Relaxed structures: P21/m Nb2Se3(10-1) on F-43m CdS(110)

2 cells of Nb2Se3(10-1) on 3 of CdS(110), with [010] along [1-1-2]; the film is strained by +4.0% and +1.9% in the plane and −1.7% along its normal. The learned potential PET-MAD placed the film on the substrate, for up to three pairs of terminations. DFT then relaxed up to 6 Å on each side of the interface, with the rest of the substrate held and the rest of the film rigid, and the same atoms of each slab alone.

The interface (33 Cd, 16 Nb, 33 S and 24 Se atoms), relaxed in r2SCAN+rVV10:
106
Lattice="4.1451 5.862 0 -8.2902 5.862 0 0 0 46.08" pbc="T T F"
S -2.065 1.59 6.721
S -6.21 7.452 6.721
S -2.065 7.452 6.721
Cd 0.007 0.443 7.37
Cd -4.138 6.305 7.37
Cd 0.007 6.305 7.37
Cd -2.067 2.965 8.819
Cd 2.078 2.965 8.819
Cd -2.067 8.827 8.819
S -4.14 4.418 8.988
S 0.005 4.418 8.988
S -4.14 10.28 8.988
S -2.069 1.511 10.959
S -6.214 7.373 10.959
S -2.069 7.373 10.959
Cd 0.003 0.048 11.053
Cd -4.142 5.91 11.053
Cd 0.003 5.91 11.053
Cd -2.072 2.931 13.063
Cd 2.072 2.931 13.063
S -4.145 4.396 13.063
S 0 4.397 13.063
Cd -2.072 8.793 13.063
S -4.145 10.258 13.063
Cd 0 0 15.136
S -2.073 1.466 15.136
Cd -4.145 5.862 15.136
Cd 0 5.862 15.136
S -6.218 7.327 15.136
S -2.073 7.328 15.136
Cd -2.072 2.931 17.208
Cd 2.072 2.931 17.208
S -4.145 4.396 17.208
S 0 4.397 17.208
Cd -2.072 8.793 17.208
S -4.145 10.258 17.208
Cd 0 0 19.281
S -2.073 1.466 19.281
Cd -4.145 5.862 19.281
Cd 0 5.862 19.281
S -6.218 7.327 19.281
S -2.073 7.328 19.281
Cd -2.072 2.931 21.354
Cd 2.072 2.931 21.354
S -4.145 4.396 21.354
S 0 4.397 21.354
Cd -2.072 8.793 21.354
S -4.145 10.258 21.354
Cd -4.19 5.955 23.338
Cd 0.011 5.846 23.413
Cd -8.259 5.863 23.428
S -2.062 7.327 23.405
S 2.082 7.292 23.354
S -6.241 7.421 23.534
Cd -2.097 2.983 25.342
S -4.185 4.411 25.351
S 0.03 4.353 25.475
Cd -2.12 8.833 25.46
S -4.169 10.326 25.565
Cd -6.174 8.786 25.759
Cd -0.045 6.22 27.117
Cd -4.063 6.068 27.173
Cd -0.097 0.405 27.335
S -2.176 1.704 27.443
S -2.104 7.479 27.538
S -6.133 7.273 27.85
Se -1.974 4.429 29.901
Se 1.725 4.042 30.035
Se -0.399 0.99 30.206
Se 0.03 7.374 30.272
Se -5.604 4.764 30.415
Se -3.49 7.66 30.497
Nb -6.038 7.316 30.754
Nb -3.992 10.17 30.88
Nb -0.399 3.404 31.613
Nb 1.593 6.055 31.699
Nb -3.509 3.626 31.811
Nb -1.673 6.096 31.831
Nb -6.287 5.268 32.892
Nb -4.237 8.175 32.916
Se -6.786 7.808 33.148
Se -4.689 10.706 33.24
Se -2.007 2.225 33.279
Se 0.032 5.117 33.453
Se -1.544 8.511 33.524
Se -3.64 5.579 33.583
Se -6.398 5.33 35.855
Se -4.326 8.261 35.855
Se 0.29 2.799 36.016
Se 2.362 5.73 36.016
Se -3.21 3.08 36.159
Se -1.138 6.011 36.159
Nb -3.699 5.626 36.449
Nb -1.627 8.557 36.449
Nb -6.408 7.531 37.619
Nb -4.336 10.462 37.619
Nb -1.176 1.638 37.762
Nb 0.897 4.569 37.762
Nb -3.892 3.565 38.491
Nb -1.82 6.496 38.491
Se -4.337 6.075 38.952
Se -2.265 9.006 38.952
Se -1.325 3.942 39.251
Se 0.748 6.873 39.251
Se -7.884 6.379 39.395
Se -5.811 9.31 39.395

The strained slab of P21/m Nb2Se3(10-1) alone (16 Nb and 24 Se atoms), relaxed in r2SCAN+rVV10:
40
Lattice="4.1451 5.862 0 -8.2902 5.862 0 0 0 23.04" pbc="T T F"
Se -1.95 4.434 6.787
Se 1.746 4.014 6.942
Se -0.354 1.076 6.975
Se 0.037 7.419 7.076
Se -5.581 4.825 7.316
Se -3.526 7.72 7.321
Nb -6.06 7.333 7.759
Nb -3.968 10.259 7.76
Nb -0.406 3.407 8.504
Nb 1.649 6.155 8.508
Nb -3.495 3.647 8.678
Nb -1.662 6.137 8.678
Nb -6.284 5.298 9.799
Nb -4.213 8.224 9.8
Se -6.775 7.847 10.106
Se -4.689 10.756 10.115
Se -2.004 2.245 10.166
Se 0.074 5.188 10.271
Se -3.615 5.616 10.447
Se -1.528 8.539 10.385
Se -6.381 5.365 12.734
Se -4.308 8.296 12.734
Se 0.307 2.834 12.895
Se 2.38 5.765 12.895
Se -3.193 3.115 13.039
Se -1.12 6.046 13.039
Nb -3.682 5.661 13.328
Nb -1.609 8.592 13.328
Nb -6.391 7.566 14.498
Nb -4.318 10.497 14.498
Nb -1.158 1.673 14.641
Nb 0.914 4.604 14.641
Nb -3.875 3.6 15.37
Nb -1.802 6.531 15.37
Se -4.32 6.11 15.831
Se -2.247 9.041 15.831
Se -1.307 3.977 16.13
Se 0.765 6.908 16.13
Se -7.867 6.414 16.274
Se -5.794 9.345 16.274
